Relaxed crystal structures

FeVO4 (Pnc2), relaxed in r2SCAN:
{"group": "Pnc2", "cell": {"a": 4.798, "b": 4.454, "c": 5.579}, "sites": [["V", "2a", 0, 0, 0.18], ["Fe", "2b", 0.5, 0, 0.8221], ["O", "4c", 0.1574, 0.2545, 0.3665], ["O", "4c", 0.3142, 0.7163, 0.6051]]}

CoVO4 (Pnc2), relaxed in r2SCAN:
{"group": "Pnc2", "cell": {"a": 4.69, "b": 4.307, "c": 5.377}, "sites": [["V", "2a", 0, 0, 0.18], ["Co", "2b", 0.5, 0, 0.8491], ["O", "4c", 0.1684, 0.2673, 0.3705], ["O", "4c", 0.3227, 0.7276, 0.6055]]}

FeNbO4 (Pnc2), relaxed in r2SCAN:
{"group": "Pnc2", "cell": {"a": 4.961, "b": 4.678, "c": 5.63}, "sites": [["Nb", "2a", 0, 0, 0.18], ["Fe", "2b", 0.5, 0, 0.8182], ["O", "4c", 0.1682, 0.2711, 0.3772], ["O", "4c", 0.3215, 0.7259, 0.6025]]}

CrVO4 (Pnc2), relaxed in r2SCAN:
{"group": "Pnc2", "cell": {"a": 4.786, "b": 4.401, "c": 5.527}, "sites": [["V", "2a", 0, 0, 0.18], ["Cr", "2b", 0.5, 0, 0.8432], ["O", "4c", 0.1619, 0.2591, 0.3683], ["O", "4c", 0.3159, 0.72, 0.606]]}

MnGeO4 (Pnc2), relaxed in r2SCAN:
{"group": "Pnc2", "cell": {"a": 4.786, "b": 4.296, "c": 5.316}, "sites": [["Ge", "2a", 0, 0, 0.155], ["Mn", "2b", 0.5, 0, 0.8515], ["O", "4c", 0.1697, 0.2676, 0.3855], ["O", "4c", 0.3288, 0.7321, 0.6119]]}

TiVO4 (Pnc2), relaxed in r2SCAN:
{"group": "Pnc2", "cell": {"a": 4.832, "b": 4.499, "c": 5.474}, "sites": [["V", "2a", 0, 0, 0.17], ["Ti", "2b", 0.5, 0, 0.8311], ["O", "4c", 0.1617, 0.2672, 0.3903], ["O", "4c", 0.3282, 0.7283, 0.6245]]}

GaVO4 (Pnc2), no spin, relaxed in r2SCAN:
{"group": "Pnc2", "cell": {"a": 4.766, "b": 4.408, "c": 5.573}, "sites": [["V", "2a", 0, 0, 0.18], ["Ga", "2b", 0.5, 0, 0.8252], ["O", "4c", 0.1607, 0.2565, 0.366], ["O", "4c", 0.3139, 0.7186, 0.6018]]}

ScNbO4 (Pnc2), no spin, relaxed in r2SCAN:
{"group": "Pnc2", "cell": {"a": 5.104, "b": 4.813, "c": 5.705}, "sites": [["Nb", "2a", 0, 0, 0.18], ["Sc", "2b", 0.5, 0, 0.8134], ["O", "4c", 0.163, 0.2603, 0.3791], ["O", "4c", 0.311, 0.7116, 0.5986]]}
